Relaxed point defects in VW4 (I4/mmm)

Each is one defect in a periodic cell, named by the atoms that it adds and removes. Nearby atoms may have rearranged, and its site needn't be the most stable one. Unless it was free, the lattice is the bulk crystal's, which may come from another functional.

Cu in place of one V atom (CuV9W40), relaxed in r2SCAN:
50
Lattice="1.5666 -4.6998 7.8134 -1.5666 4.6998 7.8134 -9.3996 -3.1332 0" pbc="T T T"
Cu 0 0 0
W -4.7 -1.567 1.52
W -6.272 -3.133 3.097
W -3.127 0 3.097
W 0 0 3.068
W -7.83 -4.702 4.711
W -4.695 -4.695 4.706
W -7.831 -1.571 4.701
W -4.7 -1.567 4.705
W -1.568 -1.562 4.701
W -4.705 1.562 4.706
W -1.569 1.569 4.711
W -6.259 -6.258 6.294
W -6.268 -3.134 6.291
W -3.134 -3.134 6.289
W -0.009 -3.124 6.299
W -9.391 -0.01 6.299
W -6.266 0 6.289
W -3.131 0.001 6.291
W 0 0 6.28
W -3.141 3.125 6.294
V -7.832 -4.708 7.813
V -4.689 -4.696 7.813
V -1.553 -4.706 7.813
V -7.834 -1.573 7.813
V -4.7 -1.567 7.813
V -1.565 -1.56 7.813
V -7.847 1.573 7.813
V -4.711 1.563 7.813
V -1.568 1.575 7.813
W -6.259 -6.258 9.332
W -6.268 -3.134 9.336
W -3.134 -3.134 9.337
W -0.009 -3.124 9.328
W -9.391 -0.01 9.328
W -6.266 0 9.337
W -3.131 0.001 9.336
W 0 0 9.347
W -3.141 3.125 9.332
W -7.83 -4.702 10.916
W -4.695 -4.695 10.92
W -7.831 -1.571 10.926
W -4.7 -1.567 10.922
W -1.568 -1.562 10.926
W -4.705 1.562 10.92
W -1.569 1.569 10.916
W -6.272 -3.133 12.529
W -3.127 0 12.529
W 0 0 12.558
W -4.7 -1.567 14.106

Cu in place of one W atom (CuV10W39), relaxed in r2SCAN:
50
Lattice="1.5666 -4.6998 7.8134 -1.5666 4.6998 7.8134 -9.3996 -3.1332 0" pbc="T T T"
V 0 0 0.006
W -4.7 -1.567 1.527
W -6.274 -3.133 3.102
W -3.126 0 3.102
W 0 0 3.127
W -7.841 -4.694 4.717
W -4.702 -4.698 4.714
W -7.842 -1.576 4.717
W -4.7 -1.567 4.716
W -1.558 -1.557 4.717
W -4.698 1.565 4.714
W -1.559 1.56 4.717
W -6.271 -6.271 6.288
W -6.296 -3.131 6.284
W -3.141 -3.132 6.289
W -0.002 -3.107 6.282
W -9.398 -0.027 6.282
W -6.259 -0.001 6.289
W -3.104 -0.003 6.284
W -3.128 3.138 6.288
Cu 0 0 6.367
V -7.828 -4.706 7.805
V -4.699 -4.698 7.812
V -1.565 -4.698 7.809
V -7.828 -1.566 7.812
V -4.7 -1.567 7.811
V -1.571 -1.568 7.812
V -7.834 1.565 7.809
V -4.701 1.565 7.812
V -1.572 1.572 7.805
W -6.265 -6.271 9.343
W -6.272 -3.134 9.331
W -3.138 -3.136 9.342
W -0.003 -3.13 9.332
W -9.396 -0.003 9.332
W -6.262 0.003 9.342
W -3.128 0.001 9.331
W 0 0 9.309
W -3.134 3.138 9.343
W -7.831 -4.705 10.908
W -4.696 -4.698 10.914
W -7.834 -1.57 10.907
W -4.7 -1.567 10.913
W -1.565 -1.563 10.907
W -4.704 1.565 10.914
W -1.569 1.572 10.908
W -6.27 -3.137 12.525
W -3.129 0.004 12.525
W 0 0 12.519
W -4.7 -1.567 14.1
